Relaxed surfaces of Ba2Sr2O7 (Pmma)

Miller indices refer to the conventional cell with roughly a = 16.4 Å, b = 5.2 Å, c = 4.3 Å. A slab's termination, or an adsorbate's site, needn't be the most stable one. Unless it was free, the lattice is the bulk crystal's, which may come from another functional.

A (001) slab (12 Ba, 42 O and 12 Sr atoms), relaxed in r2SCAN+rVV10:
66
Lattice="5.1222 0 0 0 16.5179 0 0 0 31.2033" pbc="T T F"
Ba 2.561 4.129 8.125
O 0 4.129 8.663
O 2.561 1.614 9.074
O 2.561 6.645 9.074
Sr 0 2.128 9.928
Sr 0 6.131 9.928
O 2.561 2.529 10.25
O 2.561 5.73 10.25
O 0 8.627 10.783
O 0 16.149 10.783
Ba 2.561 8.282 11.316
Ba 2.561 16.494 11.316
O 0 0.553 11.957
O 0 7.706 11.957
Ba 2.561 4.129 12.312
O 2.561 10.729 12.302
O 2.561 14.048 12.302
O 0 4.129 12.613
Sr 0 10.248 12.987
Sr 0 14.529 12.987
O 2.561 1.623 13.407
O 2.561 6.636 13.407
O 2.561 9.82 13.486
O 2.561 14.956 13.486
Sr 0 2.041 13.933
Sr 0 6.218 13.933
O 0 12.388 14.093
Ba 2.561 12.388 14.516
O 2.561 2.549 14.562
O 2.561 5.71 14.562
O 0 8.832 15.126
O 0 15.945 15.126
Ba 2.561 0 15.602
Ba 2.561 8.259 15.602
O 0 0.573 16.077
O 0 7.686 16.077
O 2.561 10.808 16.642
O 2.561 13.969 16.642
Ba 2.561 4.129 16.688
O 0 4.129 17.11
Sr 0 10.3 17.271
Sr 0 14.477 17.271
O 2.561 1.562 17.717
O 2.561 6.697 17.717
O 2.561 9.882 17.796
O 2.561 14.895 17.796
Sr 0 1.989 18.216
Sr 0 6.27 18.216
O 0 12.388 18.59
O 2.561 2.47 18.901
O 2.561 5.789 18.901
Ba 2.561 12.388 18.891
O 0 8.812 19.246
O 0 15.965 19.246
Ba 2.561 0.023 19.888
Ba 2.561 8.235 19.888
O 0 0.368 20.42
O 0 7.891 20.42
O 2.561 10.788 20.953
O 2.561 13.989 20.953
Sr 0 10.387 21.275
Sr 0 14.39 21.275
O 2.561 9.873 22.129
O 2.561 14.904 22.129
O 0 12.388 22.54
Ba 2.561 12.388 23.078

A (401) slab (16 Ba, 56 O and 16 Sr atoms), relaxed in r2SCAN+rVV10 with the first 40 atoms held:
88
Lattice="5.1222 0 0 0 23.9273 0 0 0 26.9155" pbc="T T F"
O 0 23.892 11.22
Ba 2.561 18.636 11.305
O 2.561 16.052 11.533
O 2.561 2.708 11.577
Sr 0 15.231 11.625
O 2.561 14.582 11.663
Sr 0 21.288 11.704
O 0 11.222 11.894
Ba 2.561 0 11.964
Ba 2.561 11.964 11.964
O 0 12.705 12.034
Sr 0 2.639 12.224
Sr 0 8.697 12.303
O 2.561 9.346 12.265
O 2.561 7.875 12.395
O 2.561 21.219 12.351
Ba 2.561 5.292 12.622
O 0 0.035 12.708
O 2.561 2.509 13.04
O 0 4.885 13.011
O 0 15.911 13.905
O 2.561 18.287 13.875
O 0 20.761 14.208
Ba 2.561 15.505 14.293
O 2.561 12.921 14.521
Sr 0 12.099 14.613
O 2.561 23.504 14.565
O 2.561 11.451 14.651
Sr 0 18.157 14.692
O 0 8.091 14.881
Ba 2.561 8.833 14.952
O 0 9.574 15.022
Ba 2.561 20.796 14.952
Sr 0 23.436 15.211
Sr 0 5.566 15.291
O 2.561 6.215 15.252
O 2.561 18.088 15.338
O 2.561 4.744 15.383
Ba 2.561 2.161 15.61
O 0 20.831 15.695
O 2.561 0.51 7.841
O 0 3.236 8.308
Ba 2.561 21.737 8.386
O 2.561 19.242 8.475
O 2.561 5.829 8.557
O 2.561 17.781 8.618
Sr 0 18.888 8.729
Sr 0 0.299 8.843
O 0 21.751 8.766
Ba 2.561 3.026 8.924
Ba 2.561 15.269 8.955
O 0 14.384 9.153
O 0 15.87 9.224
O 2.561 0.372 9.328
O 2.561 12.471 9.287
O 2.561 10.982 9.368
Sr 0 5.604 9.466
Sr 0 12.051 9.465
Ba 2.561 8.345 9.646
O 0 3.022 9.784
O 2.561 5.591 10.029
O 0 7.935 10.083
O 2.561 21.389 10.893
O 0 18.999 11.021
O 0 1.797 15.894
O 2.561 23.335 16.022
O 0 12.861 16.833
O 2.561 15.205 16.886
O 0 17.774 17.131
Ba 2.561 12.451 17.269
Sr 0 15.193 17.449
Sr 0 8.745 17.451
O 2.561 9.814 17.548
O 2.561 8.326 17.629
O 2.561 20.424 17.588
O 0 4.926 17.692
O 0 6.412 17.763
Ba 2.561 5.527 17.96
Ba 2.561 17.77 17.992
Sr 0 20.497 18.072
O 0 22.972 18.15
Sr 0 1.908 18.187
O 2.561 3.015 18.298
O 2.561 1.554 18.441
O 2.561 14.967 18.359
Ba 2.561 22.986 18.529
O 0 17.56 18.608
O 2.561 20.287 19.075

A (301) slab (16 Ba, 56 O and 16 Sr atoms), relaxed in r2SCAN+rVV10 with the first 34 atoms held:
88
Lattice="5.1222 0 0 0 21.0097 0 0 0 29.4846" pbc="T T F"
Ba 2.561 0.017 12.171
Sr 0 2.699 12.188
O 0 10.333 12.412
O 2.561 2.723 12.838
O 0 5.49 12.801
O 2.561 7.985 12.779
O 2.561 18.502 12.764
Sr 0 17.702 12.972
O 2.561 17.065 13.102
O 0 15.26 13.736
O 0 13.773 13.808
Ba 2.561 14.517 13.772
O 2.561 11.968 14.442
Sr 0 11.331 14.572
O 0 2.534 14.742
O 2.561 5.3 14.705
O 2.561 0.038 14.764
O 2.561 10.531 14.78
O 0 18.7 15.131
Sr 0 5.324 15.355
Ba 2.561 8.006 15.372
Ba 2.561 2.674 15.473
Sr 0 0.025 15.591
Ba 2.561 18.353 15.573
O 0 7.659 15.814
O 2.561 0.049 16.241
O 0 2.815 16.204
O 2.561 5.311 16.181
O 2.561 15.828 16.166
Sr 0 15.028 16.374
O 2.561 14.391 16.504
O 0 12.586 17.138
O 0 11.098 17.21
Ba 2.561 11.842 17.174
O 2.561 5.237 7.928
O 2.561 10.549 7.904
O 0 8.028 8.011
Ba 2.561 7.844 8.639
Ba 2.561 13.086 8.654
Ba 2.561 2.628 8.854
Sr 0 5.195 8.942
Sr 0 10.455 8.898
O 0 12.852 9.123
O 0 2.835 9.244
O 2.561 0.164 9.293
O 2.561 5.304 9.42
O 2.561 10.555 9.395
O 0 7.975 9.503
O 2.561 19.748 9.633
Sr 0 20.661 9.645
Ba 2.561 17.345 10.362
O 0 18.063 10.494
O 0 16.576 10.629
O 2.561 14.67 10.86
Sr 0 14.141 11.151
O 0 5.331 11.345
O 2.561 7.994 11.301
O 2.561 13.256 11.313
O 2.561 2.677 11.374
O 0 0.324 11.841
Sr 0 7.948 11.992
Ba 2.561 10.657 12.007
Ba 2.561 5.311 12.075
O 2.561 9.318 17.872
Sr 0 8.583 17.976
O 2.561 2.592 18.105
O 0 20.904 18.055
O 2.561 7.878 18.219
O 2.561 18.362 18.186
O 0 16.051 18.485
Sr 0 2.618 18.755
Sr 0 18.438 18.77
Ba 2.561 0.033 18.889
Ba 2.561 5.276 18.859
Ba 2.561 15.726 18.96
O 0 4.978 19.219
O 0 20.961 19.546
O 2.561 2.588 19.598
Sr 0 12.138 19.64
O 2.561 13.19 19.6
O 2.561 18.354 19.677
O 2.561 11.74 19.92
O 0 9.858 20.279
O 0 8.394 20.483
Ba 2.561 9.107 20.609
Sr 0 5.981 21.321
O 2.561 6.734 21.301
O 2.561 5.271 21.564

A (201) slab (12 Ba, 42 O and 12 Sr atoms), relaxed in r2SCAN+rVV10 with the first 22 atoms held:
66
Lattice="5.1222 0 0 0 18.6483 0 0 0 26.9034" pbc="T T F"
O 2.561 13.059 11.733
Sr 0 12.31 12.084
O 2.561 2.441 12.218
O 2.561 11.708 12.328
Ba 2.561 5.224 12.38
O 0 18.377 12.758
Sr 0 2.584 12.852
O 0 4.963 12.878
O 2.561 15.927 13.236
O 0 10.049 13.281
Ba 2.561 0 13.452
Ba 2.561 9.324 13.452
O 0 8.6 13.623
O 2.561 2.722 13.667
O 0 13.686 14.025
O 0 0.272 14.145
Sr 0 16.065 14.051
Ba 2.561 13.425 14.523
O 2.561 6.941 14.575
O 2.561 16.207 14.686
Sr 0 6.338 14.82
O 2.561 5.589 15.17
O 2.561 15.022 7.927
Sr 0 14.358 8.295
O 2.561 4.434 8.354
O 2.561 13.622 8.425
Ba 2.561 7.066 8.656
O 0 1.925 8.952
O 0 6.898 9.149
Sr 0 4.508 9.306
O 2.561 17.969 9.38
Ba 2.561 1.931 9.623
Ba 2.561 11.457 9.593
O 0 12.174 9.588
O 2.561 4.714 9.818
O 0 10.749 10.005
O 0 15.713 10.184
Sr 0 18.091 10.222
O 0 2.224 10.413
O 2.561 8.958 10.6
Ba 2.561 15.465 10.601
O 2.561 18.231 10.849
Sr 0 8.467 10.965
O 2.561 7.634 11.267
O 2.561 11.014 15.637
Sr 0 10.181 15.939
O 2.561 0.417 16.054
Ba 2.561 3.183 16.302
O 2.561 9.691 16.303
O 0 16.424 16.49
Sr 0 0.557 16.681
O 0 2.935 16.72
O 0 7.899 16.898
O 2.561 13.935 17.085
O 0 6.475 17.315
Ba 2.561 7.191 17.31
Ba 2.561 16.718 17.28
O 2.561 0.679 17.523
Sr 0 14.14 17.597
O 0 11.75 17.755
O 0 16.723 17.951
Ba 2.561 11.583 18.248
O 2.561 5.026 18.479
O 2.561 14.214 18.55
Sr 0 4.29 18.608
O 2.561 3.627 18.976

A (301) slab (16 Ba, 56 O and 16 Sr atoms), relaxed in r2SCAN+rVV10 with the first 35 atoms held:
88
Lattice="5.1222 0 0 0 21.0097 0 0 0 28.7762" pbc="T T F"
O 0 18.7 11.992
Sr 0 5.324 12.216
Ba 2.561 8.006 12.233
Ba 2.561 2.674 12.334
Ba 2.561 18.353 12.434
Sr 0 0.025 12.452
O 0 7.659 12.675
O 2.561 5.311 13.042
O 2.561 15.828 13.027
O 2.561 0.049 13.102
O 0 2.815 13.065
Sr 0 15.028 13.235
O 2.561 14.391 13.365
Ba 2.561 11.842 14.035
O 0 12.586 13.999
O 0 11.098 14.071
O 2.561 9.293 14.705
Sr 0 8.657 14.835
O 2.561 2.626 14.969
O 2.561 7.856 15.043
O 2.561 18.373 15.028
O 0 20.869 15.005
O 0 16.026 15.395
Sr 0 2.65 15.618
Ba 2.561 5.332 15.636
Ba 2.561 0 15.736
Ba 2.561 15.678 15.837
Sr 0 18.36 15.854
O 0 4.984 16.078
O 2.561 2.637 16.445
O 2.561 13.153 16.43
O 0 0.141 16.468
O 2.561 18.384 16.504
Sr 0 12.353 16.638
O 2.561 11.716 16.768
O 2.561 14.389 7.865
O 2.561 7.915 8.137
O 2.561 2.604 8.183
O 2.561 12.948 8.228
Sr 0 13.581 8.235
O 0 5.412 8.25
Ba 2.561 5.232 8.891
Ba 2.561 10.53 8.897
Sr 0 7.883 9.045
Ba 2.561 0.014 9.089
Sr 0 2.537 9.209
O 0 10.363 9.296
O 0 0.096 9.459
O 2.561 18.583 9.528
O 2.561 7.896 9.628
O 2.561 2.667 9.675
O 0 5.406 9.743
Sr 0 18.3 9.759
O 2.561 17.188 9.986
O 0 15.126 10.17
Ba 2.561 14.676 10.528
O 0 13.731 10.709
O 2.561 11.949 11.295
Sr 0 11.357 11.47
O 2.561 0.036 11.633
O 0 2.644 11.604
O 2.561 5.323 11.563
O 2.561 10.508 11.643
Ba 2.561 9.114 17.423
O 0 9.991 17.366
O 0 8.506 17.526
O 2.561 6.52 18.22
O 0 18.301 18.318
Sr 0 5.348 18.409
O 2.561 15.75 18.449
O 2.561 20.97 18.403
O 0 2.502 18.629
O 2.561 5.113 18.672
O 0 13.435 18.74
Sr 0 0.076 18.882
Ba 2.561 2.59 18.982
Sr 0 15.806 19.033
Ba 2.561 13.084 19.193
Ba 2.561 18.415 19.176
Sr 0 9.504 19.837
O 2.561 10.535 19.809
O 0 18.34 19.809
O 2.561 0.031 19.895
O 2.561 15.724 19.94
O 0 7.178 20.341
O 2.561 9.132 20.273
Ba 2.561 6.655 20.834
O 0 5.826 20.968

A (100) slab (8 Ba, 28 O and 8 Sr atoms), relaxed in r2SCAN+rVV10 with the first 20 atoms held:
44
Lattice="5.1222 0 0 0 8.6556 0 0 0 32.3179" pbc="T T F"
O 0 0.488 12.592
O 0 4.816 12.592
O 2.561 2.102 13.619
O 2.561 6.429 13.619
Sr 0 2.598 14.04
Sr 0 6.925 14.04
O 2.561 3.256 14.54
O 2.561 7.583 14.54
Ba 2.561 0.954 16.159
O 0 1.516 16.159
Ba 2.561 5.282 16.159
O 0 5.844 16.159
O 2.561 3.256 17.778
O 2.561 7.583 17.778
Sr 0 2.598 18.278
Sr 0 6.925 18.278
O 2.561 2.102 18.699
O 2.561 6.429 18.699
O 0 0.488 19.726
O 0 4.816 19.726
Ba 2.561 3.398 8.041
O 0 3.585 8.56
O 2.561 1.135 9.382
O 2.561 5.444 9.37
Sr 0 5.641 9.913
Sr 0 1.784 10.154
O 2.561 2.233 10.394
O 2.561 6.416 10.47
O 0 8.141 11.473
O 0 3.754 11.576
Ba 2.561 8.585 11.937
Ba 2.561 4.324 12.079
Ba 2.561 8.652 20.239
Ba 2.561 4.257 20.381
O 0 8.081 20.742
O 0 3.813 20.845
O 2.561 2.088 21.848
O 2.561 6.561 21.924
Sr 0 6.112 22.164
Sr 0 1.314 22.405
O 2.561 1.116 22.948
O 2.561 5.462 22.936
O 0 7.912 23.758
Ba 2.561 7.725 24.277

A (001) slab (20 Ba, 70 O and 20 Sr atoms), relaxed in r2SCAN+rVV10 with the first 42 atoms held:
110
Lattice="5.1222 0 0 0 16.5179 0 0 0 39.8589" pbc="T T F"
O 0 0.562 16.09
O 0 7.697 16.09
Ba 2.561 4.129 16.556
O 2.561 10.77 16.674
O 2.561 14.007 16.674
O 0 4.129 17.118
Sr 0 10.269 17.332
Sr 0 14.508 17.332
O 2.561 1.59 17.703
O 2.561 6.669 17.703
O 2.561 9.849 17.828
O 2.561 14.928 17.828
Sr 0 2.01 18.199
Sr 0 6.249 18.199
O 0 12.388 18.413
O 2.561 2.511 18.857
O 2.561 5.748 18.857
Ba 2.561 12.388 18.975
O 0 8.821 19.442
O 0 15.955 19.442
Ba 2.561 0 19.929
Ba 2.561 8.259 19.929
O 0 0.562 20.417
O 0 7.697 20.417
Ba 2.561 4.129 20.883
O 2.561 10.77 21.002
O 2.561 14.007 21.002
O 0 4.129 21.446
Sr 0 10.269 21.66
Sr 0 14.508 21.66
O 2.561 1.59 22.031
O 2.561 6.669 22.031
O 2.561 9.849 22.156
O 2.561 14.928 22.156
Sr 0 2.01 22.527
Sr 0 6.249 22.527
O 0 12.388 22.741
O 2.561 2.511 23.185
O 2.561 5.748 23.185
Ba 2.561 12.388 23.303
O 0 8.821 23.769
O 0 15.955 23.769
Ba 2.561 4.129 8.113
O 0 4.129 8.651
O 2.561 1.607 9.048
O 2.561 6.652 9.048
Sr 0 2.104 9.886
Sr 0 6.155 9.886
O 2.561 2.518 10.228
O 2.561 5.741 10.228
O 0 8.64 10.753
O 0 16.137 10.753
Ba 2.561 8.307 11.3
Ba 2.561 16.47 11.3
O 0 0.548 11.92
O 0 7.711 11.92
Ba 2.561 4.129 12.286
O 2.561 10.74 12.307
O 2.561 14.037 12.307
O 0 4.129 12.652
Sr 0 10.269 12.981
Sr 0 14.508 12.981
O 2.561 1.608 13.374
O 2.561 6.651 13.374
O 2.561 9.825 13.485
O 2.561 14.952 13.485
Sr 0 2.005 13.903
Sr 0 6.254 13.903
O 0 12.388 14.066
O 2.561 2.526 14.53
O 2.561 5.733 14.53
Ba 2.561 12.388 14.574
O 0 8.818 15.112
O 0 15.958 15.112
Ba 2.561 8.284 15.598
Ba 2.561 16.493 15.598
Ba 2.561 0.025 24.261
Ba 2.561 8.234 24.261
O 0 0.559 24.746
O 0 7.7 24.746
Ba 2.561 4.129 25.285
O 2.561 10.785 25.329
O 2.561 13.992 25.329
O 0 4.129 25.793
Sr 0 10.264 25.956
Sr 0 14.513 25.956
O 2.561 1.566 26.374
O 2.561 6.693 26.374
O 2.561 9.867 26.485
O 2.561 14.91 26.485
Sr 0 2.01 26.878
Sr 0 6.249 26.878
O 0 12.388 27.207
O 2.561 2.481 27.552
O 2.561 5.778 27.552
Ba 2.561 12.388 27.573
O 0 8.806 27.939
O 0 15.97 27.939
Ba 2.561 0.048 28.559
Ba 2.561 8.211 28.559
O 0 0.381 29.106
O 0 7.878 29.106
O 2.561 10.777 29.631
O 2.561 14 29.631
Sr 0 10.363 29.973
Sr 0 14.414 29.973
O 2.561 9.866 30.811
O 2.561 14.911 30.811
O 0 12.388 31.208
Ba 2.561 12.388 31.746

A (401) slab (24 Ba, 84 O and 24 Sr atoms), relaxed in r2SCAN+rVV10 with the first 44 atoms held:
132
Lattice="5.1222 0 0 0 23.9273 0 0 0 32.8908" pbc="T T F"
O 0 15.911 13.905
O 2.561 18.287 13.875
O 0 20.761 14.208
Ba 2.561 15.505 14.293
O 2.561 12.921 14.521
Sr 0 12.099 14.613
O 2.561 23.504 14.565
O 2.561 11.451 14.651
Sr 0 18.157 14.692
O 0 8.091 14.881
Ba 2.561 8.833 14.952
O 0 9.574 15.022
Ba 2.561 20.796 14.952
Sr 0 23.436 15.211
Sr 0 5.566 15.291
O 2.561 6.215 15.252
O 2.561 18.088 15.338
O 2.561 4.744 15.383
Ba 2.561 2.161 15.61
O 0 20.831 15.695
O 0 1.754 15.998
O 2.561 23.305 16.028
O 0 12.78 16.892
O 2.561 15.156 16.863
O 0 17.63 17.195
Ba 2.561 12.373 17.281
O 2.561 9.79 17.508
O 2.561 8.319 17.638
Sr 0 8.968 17.6
O 2.561 20.373 17.553
Sr 0 15.026 17.679
O 0 4.96 17.869
Ba 2.561 5.701 17.939
Ba 2.561 17.665 17.939
O 0 6.443 18.009
O 2.561 3.083 18.24
Sr 0 20.305 18.199
Sr 0 2.434 18.278
O 2.561 14.957 18.326
O 2.561 1.613 18.37
Ba 2.561 22.957 18.598
O 0 17.7 18.683
O 2.561 20.174 19.015
O 0 22.55 18.986
O 2.561 0.527 7.89
O 0 3.24 8.327
O 2.561 19.164 8.432
Ba 2.561 21.738 8.379
O 2.561 5.834 8.554
O 2.561 17.693 8.566
Sr 0 18.397 8.671
Sr 0 0.448 8.906
Ba 2.561 3.057 8.944
Ba 2.561 15.164 8.941
O 0 21.994 8.902
O 0 14.398 9.127
O 0 15.878 9.147
O 2.561 12.47 9.24
O 2.561 10.987 9.337
O 2.561 0.393 9.378
Sr 0 5.635 9.474
Sr 0 12.024 9.453
Ba 2.561 8.361 9.644
O 0 3.07 9.809
O 2.561 5.606 10.028
O 0 7.953 10.068
O 0 18.902 10.894
O 2.561 21.364 10.856
Ba 2.561 18.637 11.322
Sr 0 21.312 11.312
O 0 0.079 11.352
O 2.561 16.036 11.472
O 2.561 2.715 11.581
O 2.561 14.563 11.597
Sr 0 15.323 11.62
O 0 11.19 11.823
Ba 2.561 11.949 11.96
O 0 12.677 11.957
Ba 2.561 23.894 12.022
Sr 0 2.658 12.246
O 2.561 9.339 12.242
Sr 0 8.647 12.321
O 2.561 21.206 12.319
O 2.561 7.868 12.372
Ba 2.561 5.28 12.617
O 0 0.219 12.826
O 2.561 2.55 13.05
O 0 4.991 12.967
O 2.561 11.984 19.841
O 0 9.543 19.924
O 0 14.315 20.065
Ba 2.561 9.254 20.274
O 2.561 6.666 20.519
O 2.561 5.195 20.649
Sr 0 5.887 20.57
Sr 0 11.876 20.644
O 2.561 17.255 20.572
O 0 1.857 20.934
Ba 2.561 2.585 20.93
Ba 2.561 14.567 20.868
O 0 3.344 21.068
O 2.561 11.819 21.309
Sr 0 23.138 21.271
O 2.561 23.898 21.294
O 2.561 22.425 21.418
O 0 14.455 21.539
Sr 0 17.149 21.579
Ba 2.561 19.824 21.569
O 2.561 17.097 22.034
O 0 19.559 21.997
O 0 6.581 22.822
O 2.561 8.928 22.863
O 0 11.464 23.082
Ba 2.561 6.173 23.247
Sr 0 2.51 23.437
Sr 0 8.899 23.417
O 2.561 14.141 23.513
O 2.561 3.547 23.554
O 2.561 2.064 23.651
O 0 22.584 23.744
O 0 0.136 23.764
Ba 2.561 11.477 23.947
Ba 2.561 23.297 23.95
Sr 0 14.086 23.985
O 0 16.467 23.989
Sr 0 20.065 24.22
O 2.561 8.7 24.337
O 2.561 20.768 24.325
Ba 2.561 16.723 24.512
O 2.561 19.298 24.459
O 0 11.294 24.564
O 2.561 14.007 25.001
